Relaxed point defects in AgSbNa2 (Cmcm)

Each is one defect in a periodic cell, named by the atoms that it adds and removes. Nearby atoms may have rearranged, and its site needn't be the most stable one. Unless it was free, the lattice is the bulk crystal's, which may come from another functional.

One interstitial H atom (Ag12HNa24Sb12, charge +1), loosely relaxed in r2SCAN:
49
Lattice="-9.2362 0 5.7373 9.2362 0 5.7373 -4.6181 11.8745 0" pbc="T T T"
Sb -0.197 2.279 1.41
Na -1.677 5.273 1.413
Sb -4.651 6.25 1.412
Na -2.978 9.08 1.412
Ag -4.647 3.96 2.842
Ag -0.018 7.931 2.858
Ag -4.533 11.865 2.857
Na -7.615 2.837 4.183
Sb -4.673 1.672 4.28
Sb 4.553 1.679 4.28
Sb -0.022 5.628 4.266
Na -6.272 6.747 4.273
Na -3.017 6.732 4.29
Na 2.962 6.748 4.302
Sb -4.619 9.606 4.289
Na -10.863 10.663 4.275
Na -7.606 10.701 4.297
Na -1.614 10.652 4.297
Na 1.629 10.706 4.293
Na 1.616 2.837 4.376
Na -1.729 2.876 4.401
Ag -0.029 0.019 5.723
Ag -4.679 3.972 5.718
Ag 4.576 3.969 5.71
Ag -9.252 7.933 5.716
Ag -0.007 7.895 5.72
H -7.797 2.895 6.974
Na 6.002 1.194 7.14
Sb -4.633 6.266 7.149
Na -6.253 9.128 7.149
Na -6.229 1.077 7.163
Na 2.854 1.112 7.15
Na -3.011 1.169 7.169
Sb -0.058 2.312 7.16
Na -1.656 5.19 7.168
Na 1.609 5.17 7.164
Na -7.623 5.374 7.165
Na -2.984 9.088 7.154
Na 2.974 9.088 7.166
Sb -9.225 10.193 7.155
Sb -0.006 10.181 7.153
Ag -0.034 0.014 8.586
Ag -4.673 3.979 8.578
Ag -0.007 7.901 8.592
Na -1.742 2.858 9.918
Sb -0.02 5.624 10.045
Na -3.019 6.734 10.017
Sb -4.614 9.601 10.018
Ag -4.601 11.86 11.455

One interstitial H atom (Ag12HNa24Sb12, charge -1), loosely relaxed in r2SCAN:
49
Lattice="-9.2362 0 5.7373 9.2362 0 5.7373 -4.6181 11.8745 0" pbc="T T T"
Na -1.62 5.12 1.435
Sb -4.614 6.252 1.424
Na -2.981 9.133 1.403
Sb 0.138 2.349 1.456
Ag 0.119 0.058 2.897
Ag -4.586 3.952 2.851
Ag 0.015 7.91 2.878
Sb -4.568 1.65 4.273
Sb 4.616 1.679 4.284
Na -7.577 2.705 4.333
Na -1.59 2.769 4.283
Na 1.673 2.792 4.282
Sb -0.004 5.621 4.307
Na -2.982 6.749 4.301
Na -6.285 6.76 4.265
Na 2.989 6.775 4.302
Sb -4.618 9.605 4.271
Na -10.9 10.705 4.287
Na -7.619 10.655 4.273
Na -1.602 10.661 4.304
Na 1.703 10.74 4.398
Ag -4.622 3.931 5.718
Ag 4.64 3.966 5.719
Ag -9.224 7.888 5.741
Ag -0.062 7.893 5.749
Ag -4.593 11.86 5.759
Ag 4.401 11.852 5.782
H 2.703 11.442 6.249
Na -6.244 1.141 7.144
Na 3.006 1.162 7.149
Sb -4.631 6.225 7.133
Na 2.953 9.323 7.075
Na -2.966 1.17 7.177
Na 6.312 1.211 7.174
Sb 0.02 2.278 7.182
Na -7.575 5.135 7.167
Na -1.638 5.121 7.17
Na 1.641 5.133 7.175
Na -3.006 9.036 7.172
Na -6.221 9.116 7.19
Sb -0.129 10.14 7.206
Sb -9.2 10.186 7.169
Ag 0.043 0.001 8.646
Ag -4.646 3.956 8.583
Ag -0.109 7.862 8.617
Na -2.963 6.723 10.014
Sb -4.512 9.525 9.971
Na -1.612 2.728 10.088
Sb 0.002 5.58 10.053

One interstitial H atom (Ag24HNa48Sb24, atomic moments summing to 0.5 μB), relaxed in r2SCAN:
97
Lattice="-4.6181 -11.8745 -5.7373 -4.6181 11.8745 -5.7373 13.8543 3.9582 -5.7373" pbc="T T T"
Ag 4.709 4.015 -14.301
Na 2.98 -1.173 -12.917
Na 6.256 -1.177 -12.905
Sb -4.613 1.663 -12.911
Sb 4.626 1.685 -12.925
Na -1.642 2.773 -12.892
Na 1.643 2.787 -12.908
Na 7.608 2.785 -12.906
Sb 0.013 5.624 -12.916
Na 3.001 6.74 -12.9
Na 6.267 6.747 -12.899
Sb 4.623 9.589 -12.909
Na 7.607 10.695 -12.91
Ag 4.607 -3.954 -11.475
Ag 0.006 -0.004 -11.464
Ag -4.6 3.95 -11.471
Ag 4.631 3.953 -11.451
Ag 0.004 7.91 -11.474
Sb 9.276 -5.606 -10.054
Na 2.982 -6.723 -10.032
Na 6.263 -6.719 -10.048
Sb -0.007 -5.624 -10.026
Na -7.586 -2.785 -10.05
Na -1.636 -2.775 -10.032
Na 1.635 -2.789 -10.041
Na 7.609 -2.792 -10.032
Sb -4.61 -1.67 -10.034
Sb 4.615 -1.666 -10.035
Na -6.255 1.157 -10.047
Na -2.982 1.172 -10.04
Na 2.989 1.181 -10.045
Na 6.259 1.176 -10.039
Sb 0.003 2.289 -10.031
Sb 9.236 2.293 -10.029
Na -1.628 5.132 -10.031
Na 1.648 5.135 -10.034
Na 7.595 5.146 -10.038
Sb 4.617 6.253 -10.023
Na 2.985 9.096 -10.038
Na 6.255 9.091 -10.04
Sb 9.233 10.215 -10.04
Na 7.585 13.086 -10.049
Ag 0 -7.915 -8.597
Ag -4.613 -3.962 -8.604
Ag 4.626 -3.957 -8.604
Ag 0 0.003 -8.595
Ag 9.24 0.004 -8.599
Ag -4.612 3.957 -8.607
Ag 4.62 3.964 -8.594
Ag -0.002 7.915 -8.6
Ag 9.218 7.927 -8.607
Ag 4.617 11.868 -8.597
Na -2.989 -9.121 -7.158
Sb -4.617 -6.247 -7.17
Na -1.635 -5.137 -7.166
Na 1.636 -5.137 -7.173
Sb 0.002 -2.291 -7.17
Na -2.977 -1.182 -7.159
Na 2.975 -1.178 -7.173
Na 6.25 -1.176 -7.18
Sb -4.608 1.669 -7.174
Sb 4.622 1.671 -7.172
Na -1.637 2.779 -7.175
Na 1.639 2.779 -7.171
Na 7.6 2.788 -7.174
Sb 0.014 5.622 -7.171
Sb 9.222 5.636 -7.178
Na -2.968 6.721 -7.16
Na 2.989 6.745 -7.165
Na 6.255 6.744 -7.157
Na 12.203 6.741 -7.168
Sb -4.564 9.545 -7.238
Sb 4.623 9.582 -7.166
Na -1.639 10.715 -7.151
Na 1.633 10.692 -7.176
Na 10.881 2.791 -7.142
Ag -4.615 -3.955 -5.732
Ag -0.001 -0.002 -5.726
Ag 9.225 -0.001 -5.731
Ag 13.535 3.899 -5.694
Ag -4.613 3.961 -5.737
Ag 4.619 3.961 -5.729
Ag 0.015 7.911 -5.73
H 11.931 3.325 -5.143
Na -2.974 -6.733 -4.316
Sb 0.004 -5.63 -4.301
Na -1.63 -2.788 -4.287
Na 1.656 -2.798 -4.334
Sb 4.616 -1.676 -4.302
Na -2.986 1.168 -4.302
Na 2.98 1.171 -4.297
Na 6.208 1.164 -4.302
Sb -0.006 2.285 -4.282
Sb 9.148 2.274 -4.279
Na -1.635 5.135 -4.302
Na 1.64 5.132 -4.295
Ag 0.052 0.004 -2.842
